Relaxed structures from a DFT study of the reaction SiCl2* → SiCl* + Cl* (decomposition of an adsorbed fragment; the group's Cl moves to a surface Ge atom that is bonded to its site) bridging neighbouring atoms of two dimers in one row (Ge and Ge) on otherwise clean Si(001)-2×1, with its top layer of Ge

They can include metastable forms and reference structures, such as a clean host or a free molecule. Learned potentials proposed many of the starting structures, and made any amorphous part.

A slab (Cl2Ge16H32Si97, net moment 2 μB), relaxed in r2SCAN+rVV10 with the first 64 atoms held:
147
Lattice="15.3748 0 0 0 15.3748 0 0 0 25" pbc="T T F"
H 1.922 0.789 6
H 5.766 0.789 6
H 9.609 0.789 6
H 13.453 0.789 6
H 1.922 3.055 6
H 5.766 3.055 6
H 9.609 3.055 6
H 13.453 3.055 6
H 1.922 4.633 6
H 5.766 4.633 6
H 9.609 4.633 6
H 13.453 4.633 6
H 1.922 6.899 6
H 5.766 6.899 6
H 9.609 6.899 6
H 13.453 6.899 6
H 1.922 8.476 6
H 5.766 8.476 6
H 9.609 8.476 6
H 13.453 8.476 6
H 1.922 10.742 6
H 5.766 10.742 6
H 9.609 10.742 6
H 13.453 10.742 6
H 1.922 12.32 6
H 5.766 12.32 6
H 9.609 12.32 6
H 13.453 12.32 6
H 1.922 14.586 6
H 5.766 14.586 6
H 9.609 14.586 6
H 13.453 14.586 6
Si 1.922 1.922 6.968
Si 5.766 1.922 6.968
Si 9.609 1.922 6.968
Si 13.453 1.922 6.968
Si 1.922 5.766 6.968
Si 5.766 5.766 6.968
Si 9.609 5.766 6.968
Si 13.453 5.766 6.968
Si 1.922 9.609 6.968
Si 5.766 9.609 6.968
Si 9.609 9.609 6.968
Si 13.453 9.609 6.968
Si 1.922 13.453 6.968
Si 5.766 13.453 6.968
Si 9.609 13.453 6.968
Si 13.453 13.453 6.968
Si 0 1.922 8.327
Si 3.844 1.922 8.327
Si 7.687 1.922 8.327
Si 11.531 1.922 8.327
Si 0 5.766 8.327
Si 3.844 5.766 8.327
Si 7.687 5.766 8.327
Si 11.531 5.766 8.327
Si 0 9.609 8.327
Si 3.844 9.609 8.327
Si 7.687 9.609 8.327
Si 11.531 9.609 8.327
Si 0 13.453 8.327
Si 3.844 13.453 8.327
Si 7.687 13.453 8.327
Si 11.531 13.453 8.327
Si 3.862 -0.001 9.691
Si 15.322 0.002 9.682
Si 3.891 3.845 9.688
Si 7.67 3.843 9.686
Si 11.568 3.847 9.696
Si 15.356 3.843 9.687
Si 3.858 7.683 9.681
Si 7.645 7.686 9.683
Si 11.561 7.678 9.672
Si 15.334 7.684 9.681
Si 3.89 11.536 9.681
Si 7.668 11.535 9.677
Si 11.587 11.539 9.674
Si 15.367 11.535 9.679
Si 7.638 15.373 9.693
Si 11.529 15.371 9.693
Si 9.61 7.66 10.943
Si 9.633 11.556 10.939
Si 1.896 0.005 10.962
Si 1.94 3.849 10.968
Si 9.613 3.847 10.986
Si 1.905 7.69 10.967
Si 1.944 11.536 10.965
Si 9.576 15.358 10.999
Si 13.422 0.009 11.113
Si 5.789 3.841 11.125
Si 13.471 3.844 11.125
Si 5.744 7.682 11.11
Si 13.441 7.671 11.109
Si 5.782 11.544 11.112
Si 13.482 11.538 11.104
Si 5.747 15.369 11.137
Si 9.688 9.613 12.193
Si 1.917 1.925 12.301
Si 9.602 1.919 12.32
Si 1.916 5.771 12.308
Si 9.613 5.771 12.327
Si 1.941 9.615 12.301
Si 9.545 13.424 12.345
Si 1.911 13.46 12.298
Si 5.762 1.923 12.528
Si 13.445 1.921 12.524
Si 5.746 5.769 12.521
Si 13.445 5.759 12.527
Si 5.75 9.61 12.481
Si 13.505 9.609 12.475
Si 5.767 13.446 12.546
Si 13.459 13.459 12.499
Si 7.833 9.596 13.577
Si 11.498 9.63 13.69
Si 0.07 1.797 13.795
Si 7.754 1.785 13.815
Si 3.762 2.059 13.799
Si 11.452 2.06 13.814
Si 3.759 5.645 13.803
Si 11.439 5.639 13.797
Si 7.735 5.819 13.82
Si 0.068 5.903 13.802
Si 0.092 9.474 13.789
Si 3.781 9.75 13.8
Si 3.754 13.331 13.791
Si 11.455 13.416 13.765
Si 0.064 13.594 13.792
Si 7.743 13.51 13.875
Ge 2.9 0.007 14.605
Ge 10.538 0.039 14.641
Ge 0.929 3.851 14.607
Ge 2.919 7.704 14.618
Ge 0.92 11.538 14.585
Ge 8.668 3.802 14.672
Ge 10.902 7.679 14.903
Ge 8.415 7.778 15.045
Ge 8.289 11.442 15.044
Ge 10.801 11.487 15.008
Ge 0.517 0.006 15.411
Ge 3.311 3.85 15.414
Ge 11.057 3.855 15.435
Ge 0.526 7.695 15.424
Ge 3.292 11.543 15.401
Ge 8.165 15.36 15.432
Si 7.791 9.566 16.635
Cl 11.727 7.786 16.933
Cl 5.72 9.392 16.893
